Crystal record: Y2VSbO8 (I-4m2)

Y2VSbO8 was derived from Y2VAsO8 (I-4m2; itself a constructed crystal) by replacing As by Sb.

The geometry is from r2SCAN (our DFT code, 500 eV cutoff) under symmetry constraints. Single-point runs followed with the hybrid HSE06 (our DFT code).

Computing times, on virtual CPUs of a shared AMD EPYC server
Method | k-points | One run
r2SCAN (our DFT code) | 6×6×6 | 72 s on 1 CPU
r2SCAN (VASP) | 6×6×6 | not given
r2SCAN+D3(BJ)-ATM (our DFT code) | 6×6×6 | 45 s on 1 CPU
HSE06 (our DFT code) | 3×3×3 | 45 s on 1 CPU
DD-RSH-CAM (VASP) | 3×3×3 | not given
HSE06+BSE (VASP) | 5×5×5 | not given
One run is the wall time to compute the 12-atom cell from scratch, at fixed geometry with those k-points, plus any analysis of its bands, orbitals and charges, which differs between methods. One run of DD-RSH-CAM (VASP) leaves out the run for its permittivity. The time of a method with +BSE in its name includes its semilocal bands and screening, but not the run whose gap it borrows.

Spin-orbit coupling is left out of the properties listed below, though the crystal holds Sb. For the thermal conductivity, force constants were fitted to randomly displaced supercells, with k-meshes of their own, for the phonons' Boltzmann equation with three-phonon, four-phonon and isotope scattering. The crystal is perfect, ordered and at its 0 K volume, and conduction and scattering by electrons are left out. With r2SCAN or PBEsol, half of about 90 measured crystals came within a fifth and nine in ten within a factor of 2, not counting the softest and most anharmonic, for which no value is given. Heat that tunnels between modes is added, by Wigner's formula. Where vibrations are sensitive to thermal motion, as here, PBEsol has typically come out a sixth too low. A learned potential lacks long-range dipole forces, and is typically 10 to 25% from DFT.

The crystal is tetragonal (I-4m2). Its primitive cell in extended XYZ format, in Å:
12
Lattice="-3.5916 3.5916 3.2566 3.5916 -3.5916 3.2566 3.5916 3.5916 -3.2566" pbc="T T T"
O 0 1.314 4.353
O 1.314 0 2.161
O 3.592 2.277 1.096
O 2.277 3.592 -1.096
O 0 2.226 0.358
O -1.365 3.592 2.899
O 0 4.957 0.358
O 1.365 3.592 2.899
V 0 0 3.257
Sb 0 3.592 1.628
Y 0 0 0
Y 3.592 0 1.628

Method | Band gap (eV) | Formation energy (eV/atom) | Volume per atom (Å³) | Mean lattice thermal conductivity at 300 K (W/(m K))
r2SCAN | 3.89 | −2.872 | 14.00 | 4.00
HSE06 | 5.01 | n/a | n/a | n/a

In r2SCAN the gap is direct; the valence edge is mainly O p. The hybrid DD-RSH-CAM in the program VASP disagrees on the band gap, giving 6.66 eV. Excitons were added by the Bethe-Salpeter equation (HSE06+BSE, in VASP), on r2SCAN bands moved rigidly to the gap of HSE06. In tests, such excitons' binding energies lay 10 to 90% above those of published calculations. The ions are held still. In a polar crystal their screening weakens the real binding, at times severalfold if it is well under 1 eV. The equation's k-mesh and limited bands can put its refractive index 5% off, or 10% near the absorption edge. HSE06's gap is often 1 to 3 eV too narrow in a wide-gap crystal, and about 1 eV in a thin film, which puts the excitons too low by as much, and an index up to 15% too high. In HSE06+BSE, the lowest direct exciton's binding energy is 1.97 eV, the lowest bright exciton's energy is 3.46 eV and the mean refractive index at 589 nm is 1.99. The binding energy counts from the smallest direct gap, and that exciton is dark or weak.

At 0 K, r2SCAN finds no imaginary vibration at the zone centre.